Relaxed structures from a DFT study of one Ti atom on free-standing pristine monolayer 1H-NbS2

They can include metastable forms and reference structures, such as a clean host or a free molecule. Learned potentials proposed many of the starting structures, and made any amorphous part.

A slab (Nb16S32Ti, net moment 2 μB), relaxed in rev-vdW-DF2:
49
Lattice="13.3287 0 0 -6.6643 11.543 0 0 0 17" pbc="T T F"
S 4.982 0.943 6.543
S 8.33 0.946 6.547
S 3.31 3.85 6.544
S 6.658 3.851 6.489
S 10.01 3.856 6.547
S 4.985 6.751 6.543
S 8.339 6.756 6.542
S 0 3.823 6.606
S -1.669 6.732 6.583
S 1.666 6.734 6.588
S -3.357 9.634 6.602
S -0.001 9.622 6.583
S 3.353 9.631 6.606
S 1.639 0.948 6.664
S 11.686 0.948 6.665
S 6.663 9.649 6.663
Nb 3.381 1.952 8.114
Nb 6.652 1.97 8.077
Nb 9.944 1.954 8.11
Nb -1.668 4.788 8.143
Nb 1.672 4.787 8.145
Nb 5.027 4.793 8.08
Nb 8.284 4.797 8.077
Nb 6.664 7.637 8.113
Nb -3.343 7.704 8.141
Nb -0.001 7.695 8.145
Nb 3.355 7.701 8.145
Nb -1.679 10.586 8.142
Nb 1.684 10.593 8.144
Nb 0 1.95 8.222
Nb -4.973 10.567 8.22
Nb 4.976 10.568 8.221
S 5.037 0.98 9.676
S 8.281 0.984 9.67
S 6.661 3.849 9.668
S 3.369 3.875 9.68
S 9.952 3.879 9.67
S -1.672 6.731 9.701
S 1.667 6.733 9.7
S 4.993 6.688 9.68
S 8.334 6.691 9.676
S -3.303 9.602 9.749
S -0.001 9.625 9.701
S 1.828 1.054 9.803
S 11.495 1.058 9.797
S -0.001 3.883 9.75
S 6.666 9.432 9.801
S 3.301 9.602 9.75
Ti 13.323 0.002 10.511

A slab (Nb16S32Ti, net moment 2 μB), relaxed in rev-vdW-DF2:
49
Lattice="13.3287 0 0 -6.6643 11.543 0 0 0 17" pbc="T T F"
S 6.67 3.845 6.343
S 1.66 0.976 6.402
S 4.998 0.958 6.355
S 8.321 0.976 6.361
S 11.658 0.965 6.36
S -0.008 3.841 6.356
S 3.34 3.843 6.356
S 9.98 3.849 6.361
S -1.682 6.731 6.36
S 1.66 6.737 6.369
S 5.006 6.73 6.357
S 8.333 6.736 6.356
S -3.328 9.617 6.391
S -0.006 9.635 6.359
S 3.334 9.63 6.356
S 6.65 9.618 6.402
Nb -0.043 1.931 7.93
Nb 3.374 1.925 7.926
Nb 6.662 1.948 7.924
Nb 9.984 1.931 7.926
Nb -1.683 4.792 7.921
Nb 1.67 4.781 7.916
Nb 5.026 4.794 7.92
Nb 8.309 4.801 7.924
Nb -3.351 7.676 7.928
Nb -0.023 7.709 7.917
Nb 3.359 7.707 7.916
Nb 6.684 7.659 7.926
Nb -4.995 10.579 7.916
Nb -1.658 10.608 7.928
Nb 1.673 10.604 7.921
Nb 4.971 10.615 7.93
S 5.009 0.966 9.503
S 8.321 0.976 9.491
S 11.649 0.97 9.505
S 6.67 3.845 9.507
S 9.98 3.849 9.491
S -0.011 3.863 9.49
S 3.344 3.861 9.486
S -1.666 6.719 9.485
S 1.662 6.736 9.463
S 4.993 6.718 9.486
S 8.333 6.723 9.503
S 0.013 9.627 9.485
S 3.314 9.622 9.49
S 1.666 1.038 9.574
S -3.272 9.585 9.586
S 6.599 9.582 9.574
Ti -5.005 10.586 10.657

A slab (Nb16S32Ti, net moment 2 μB), relaxed in rev-vdW-DF2:
49
Lattice="13.3287 0 0 -6.6643 11.543 0 0 0 17" pbc="T T F"
S 8.303 6.709 6.342
S 1.618 0.94 6.403
S 4.969 0.94 6.391
S 8.292 0.957 6.362
S 11.632 0.952 6.355
S -0.036 3.83 6.36
S 3.293 3.841 6.403
S 6.63 3.823 6.356
S 9.953 3.841 6.362
S -1.716 6.714 6.364
S 1.625 6.706 6.355
S 4.972 6.709 6.358
S -3.362 9.602 6.356
S -0.049 9.596 6.361
S 3.293 9.602 6.369
S 6.638 9.595 6.357
Nb -0.063 1.938 7.931
Nb 3.303 1.902 7.916
Nb 6.638 1.929 7.928
Nb 9.974 1.925 7.922
Nb -1.71 4.794 7.926
Nb 1.59 4.798 7.931
Nb 5.008 4.791 7.927
Nb 8.293 4.813 7.925
Nb 3.301 7.647 7.917
Nb -3.39 7.667 7.924
Nb -0.046 7.656 7.922
Nb 6.659 7.66 7.92
Nb -5.011 10.522 7.927
Nb -1.718 10.542 7.928
Nb 1.612 10.573 7.918
Nb 4.991 10.574 7.916
S 8.31 0.949 9.485
S 11.612 0.944 9.493
S -0.046 3.835 9.507
S 6.642 3.831 9.504
S 9.953 3.842 9.491
S -1.717 6.714 9.489
S 1.622 6.727 9.493
S 4.976 6.727 9.486
S 8.302 6.71 9.508
S -3.363 9.588 9.503
S -0.034 9.585 9.486
S 3.296 9.601 9.466
S 6.625 9.583 9.486
S 1.567 0.904 9.573
S 5.024 0.908 9.587
S 3.299 3.902 9.574
Ti 3.29 1.909 10.658

A slab (Nb16S32Ti, net moment 2 μB), relaxed in rev-vdW-DF2:
49
Lattice="13.3287 0 0 -6.6643 11.543 0 0 0 17" pbc="T T F"
S 3.339 3.845 6.342
S 1.665 0.958 6.355
S 4.99 0.976 6.361
S 8.328 0.965 6.36
S 11.657 0.976 6.402
S 0.008 3.842 6.356
S 6.649 3.849 6.361
S 9.989 3.842 6.355
S -1.671 6.737 6.369
S 1.675 6.73 6.356
S 5.002 6.737 6.355
S 8.315 6.731 6.36
S -3.337 9.635 6.359
S 0.002 9.63 6.355
S 3.319 9.618 6.402
S 6.669 9.618 6.391
Nb 0.043 1.926 7.926
Nb 3.33 1.948 7.924
Nb 6.653 1.932 7.926
Nb 9.955 1.933 7.93
Nb -1.661 4.78 7.916
Nb 1.694 4.794 7.92
Nb 4.977 4.8 7.924
Nb 8.315 4.792 7.922
Nb -3.354 7.71 7.916
Nb 0.028 7.707 7.915
Nb 3.353 7.659 7.926
Nb 6.647 7.676 7.927
Nb -4.989 10.607 7.927
Nb -1.658 10.604 7.921
Nb 1.639 10.614 7.93
Nb 5.002 10.58 7.917
S 1.677 0.965 9.503
S 4.99 0.976 9.49
S 8.318 0.969 9.505
S 3.339 3.845 9.507
S 6.648 3.849 9.491
S 0.012 3.861 9.486
S 9.986 3.863 9.491
S -1.669 6.736 9.463
S 1.662 6.717 9.485
S 5.001 6.724 9.502
S 8.331 6.719 9.485
S -3.319 9.627 9.485
S -0.018 9.622 9.49
S 11.663 1.037 9.574
S 3.268 9.583 9.573
S 6.725 9.585 9.586
Ti 4.992 10.586 10.658

A slab (Nb16S32Ti, net moment 2 μB), relaxed in rev-vdW-DF2:
49
Lattice="13.3287 0 0 -6.6643 11.543 0 0 0 17" pbc="T T F"
S 2.621 10.025 6.124
S 8.34 1.21 7.166
S -0.164 9.504 7.202
S 4.98 1.005 7.3
S 10.009 3.888 7.349
S 6.654 3.958 7.335
S 0.003 3.815 7.434
S 3.338 3.881 7.411
S -1.689 6.721 7.37
S 8.287 6.838 7.436
S 4.955 7.009 7.443
S -3.336 9.635 7.425
S 1.68 0.956 7.462
S 1.734 6.735 7.492
Nb 4.324 9.439 7.489
S 11.626 0.622 7.635
S 6.72 9.691 7.696
Nb 1.6 10.676 8.387
Nb 6.647 1.976 8.825
Nb 10.027 2.001 8.888
Nb 5.016 4.875 8.934
Nb 8.33 4.877 8.925
Nb -0.024 7.656 8.91
Nb -1.628 10.643 8.876
Nb 0.049 1.927 9.017
Nb 3.396 1.936 8.952
Nb -1.675 4.821 8.966
Nb 1.684 4.781 9.016
Nb -3.307 7.69 8.985
Nb -4.843 10.627 9.103
Nb 6.777 7.684 9.163
Nb 3.338 7.397 9.307
Ti 5.482 10.834 9.688
S 3.41 9.744 9.792
S 8.353 0.879 10.256
S 0.184 9.682 10.27
S 6.693 3.836 10.447
S 5.098 0.985 10.469
S 3.394 3.853 10.518
S 9.97 3.855 10.497
S -1.635 6.743 10.531
S 1.731 1.034 10.592
S 0.004 3.852 10.551
S 8.432 6.689 10.607
S -3.139 9.629 10.555
S 11.618 1.228 10.746
S 1.513 6.707 10.66
S 5.102 6.668 10.714
S 6.943 9.532 10.876

A slab (Nb16S32Ti, net moment 2 μB), relaxed in rev-vdW-DF2:
49
Lattice="13.3287 0 0 -6.6643 11.543 0 0 0 17" pbc="T T F"
S 10.923 0.689 6.301
S 10.002 3.949 6.9
S 3.164 9.444 6.926
S 6.771 9.9 6.946
S 8.068 0.896 6.974
S 8.305 6.79 7.021
S 6.614 3.865 7.054
S 1.606 6.62 7.128
S -1.693 6.713 7.069
S 4.986 6.703 7.053
S -0.099 9.58 7.103
Ti -0.431 1.028 7.233
S 4.977 0.973 7.228
S 3.339 3.814 7.205
S -3.351 9.707 7.154
S -0.005 3.489 7.38
S 1.843 1.058 7.518
Nb 9.855 1.962 8.243
Nb 4.838 10.385 8.375
Nb 8.301 4.815 8.541
Nb 6.623 7.805 8.537
Nb -1.668 4.825 8.617
Nb -3.368 7.726 8.61
Nb 3.326 7.664 8.621
Nb 1.619 10.546 8.581
Nb 6.682 1.993 8.685
Nb 5.017 4.817 8.684
Nb -0.02 7.661 8.667
Nb 1.722 4.788 8.772
Nb -4.954 10.529 8.839
Nb -1.671 10.558 8.754
Nb 3.523 2.002 8.929
S 11.795 1.015 9.447
Nb 0.577 2.19 9.542
S 10.001 3.761 10.028
S 8.464 0.975 10.067
S 8.274 6.751 10.101
S 3.315 9.641 10.13
S 6.735 3.926 10.223
S -1.739 6.728 10.189
S 1.685 6.77 10.238
S 5.047 6.796 10.163
S 0.049 9.589 10.232
S 6.522 9.658 10.158
S -3.302 9.528 10.313
S 5.195 0.932 10.36
S 3.394 3.958 10.4
S -0.1 4.179 10.537
S 1.993 0.765 10.7

A slab (Nb16S32Ti, net moment 2 μB), relaxed in rev-vdW-DF2:
49
Lattice="13.3287 0 0 -6.6643 11.543 0 0 0 17" pbc="T T F"
S 1.946 0.71 6.342
S -0.086 4.214 6.361
S 3.397 3.896 6.532
S 5.119 0.941 6.64
S 6.728 3.874 6.742
S -1.73 6.775 6.734
S 1.697 6.837 6.659
S 5.042 6.784 6.749
S -3.325 9.547 6.714
S 0.022 9.637 6.746
S 8.309 6.719 6.791
S 8.433 0.967 6.918
S 9.997 3.694 6.881
S 3.375 9.701 6.899
S 6.519 9.696 6.864
Nb 0.622 2.275 7.4
S 11.837 1.067 7.571
Nb 3.451 2.003 8.107
Nb 1.773 4.862 8.125
Nb 4.993 4.805 8.24
Nb -4.972 10.508 8.235
Nb 6.622 1.95 8.302
Nb -1.71 4.871 8.257
Nb -3.376 7.691 8.347
Nb -0.002 7.69 8.276
Nb 3.323 7.661 8.308
Nb -1.687 10.587 8.265
Nb 8.345 4.81 8.361
Nb 6.674 7.724 8.353
Nb 1.611 10.541 8.408
Nb 9.833 1.932 8.72
Nb 4.911 10.438 8.694
S 1.688 1.05 9.548
S 0.061 3.767 9.56
S 4.924 0.979 9.807
Ti -0.56 1.535 9.762
S 3.33 3.845 9.757
S 1.63 6.656 9.813
S 6.626 3.877 9.862
S -1.662 6.723 9.862
S 5 6.696 9.855
S 8.314 6.731 9.924
S -3.338 9.649 9.858
S -0.106 9.571 9.882
S 8.071 0.902 10.02
S 10.033 3.938 10.028
S 3.157 9.432 10.027
S 6.752 9.631 10.019
S 10.983 0.584 10.657

A slab (Nb16S32Ti, net moment 2 μB), relaxed in rev-vdW-DF2:
49
Lattice="13.3287 0 0 -6.6643 11.543 0 0 0 17" pbc="T T F"
S 2.101 1.213 6.021
S 0.044 4.316 6.443
S -2.905 9.425 6.437
S 5.24 1.044 6.801
S 3.522 4.026 6.803
S -1.619 6.761 6.854
S 9.925 3.761 7.036
S 6.706 3.879 7.026
S 8.218 6.721 7.033
S 11.676 1.111 7.128
S 1.827 6.953 7.067
S 6.797 9.567 7.133
S 0.263 9.652 7.061
S 8.46 0.818 7.217
S 4.935 6.93 7.223
Nb 0.393 2.233 7.395
Nb -4.53 10.765 7.394
Nb 3.369 1.953 8.166
Nb 1.738 4.815 8.303
Nb -1.626 10.65 8.302
Nb -1.664 4.838 8.361
Nb -3.306 7.682 8.358
S 3.867 9.931 8.373
Nb 6.702 1.939 8.577
Nb 5.025 4.848 8.58
Nb 8.303 4.795 8.622
Nb -0.023 7.684 8.551
Ti 6.022 11.184 8.677
Nb 9.91 1.927 8.786
Nb 6.633 7.62 8.786
Nb 3.187 7.595 8.981
Nb 1.509 10.512 8.969
S 1.402 0.812 9.208
S -0.002 3.527 9.524
S -3.612 9.777 9.521
S 4.843 0.969 9.901
S 3.258 3.717 9.903
S -1.743 6.69 9.994
S 10.089 3.927 10.133
S 8.45 6.774 10.135
S 6.632 3.836 10.158
S 1.451 6.409 10.163
S -0.39 9.599 10.156
S 8.201 1.002 10.358
S 4.976 6.619 10.367
S 11.501 0.953 10.525
S 6.601 9.485 10.519
Nb 4.419 10.227 10.692
S 2.427 9.106 10.979

A slab (Nb16S32Ti, net moment 2 μB), relaxed in rev-vdW-DF2:
49
Lattice="13.3287 0 0 -6.6643 11.543 0 0 0 17" pbc="T T F"
S 11.1 0.449 6.342
S 2.602 9.188 6.363
S 8.132 1.02 6.714
S 7.081 9.78 6.689
S 5.056 7.123 6.817
S 10.043 3.911 6.873
S 6.629 3.968 6.928
S 1.424 6.419 6.926
S 8.383 6.791 6.904
S -0.282 9.535 6.892
S -1.698 6.642 7.017
S 4.931 1.025 7.076
S 3.32 3.844 7.135
S -3.275 9.722 7.084
Nb 4.7 9.659 7.296
S -0.056 3.495 7.473
S 1.681 1.069 7.556
Ti 12.819 0.391 7.792
Nb 9.943 1.917 8.166
Nb 1.532 10.551 8.16
Nb 3.074 7.468 8.321
Nb 6.695 2.005 8.479
Nb 5.027 4.893 8.541
Nb 8.342 4.856 8.463
Nb -0.045 7.695 8.528
Nb 6.835 7.808 8.458
Nb -3.318 7.693 8.558
Nb -1.609 10.657 8.643
Nb -1.697 4.842 8.68
Nb 1.708 4.751 8.748
Nb 3.501 2.026 8.827
Nb -4.794 10.448 8.783
S 3.373 9.634 9.406
S 6.183 10.02 9.43
S 11.766 1.182 9.735
Nb 0.558 2.243 9.66
S 8.462 0.896 9.816
S 4.999 6.901 9.934
S 9.935 3.723 9.997
S 0.15 9.631 10.022
S 6.716 3.938 10.06
S 8.308 6.77 10.076
S 5.247 1.014 10.223
S -1.689 6.776 10.165
S 1.671 6.807 10.152
S 3.479 3.995 10.291
S -3.174 9.534 10.265
S -0.063 4.262 10.6
S 2.089 0.791 10.659
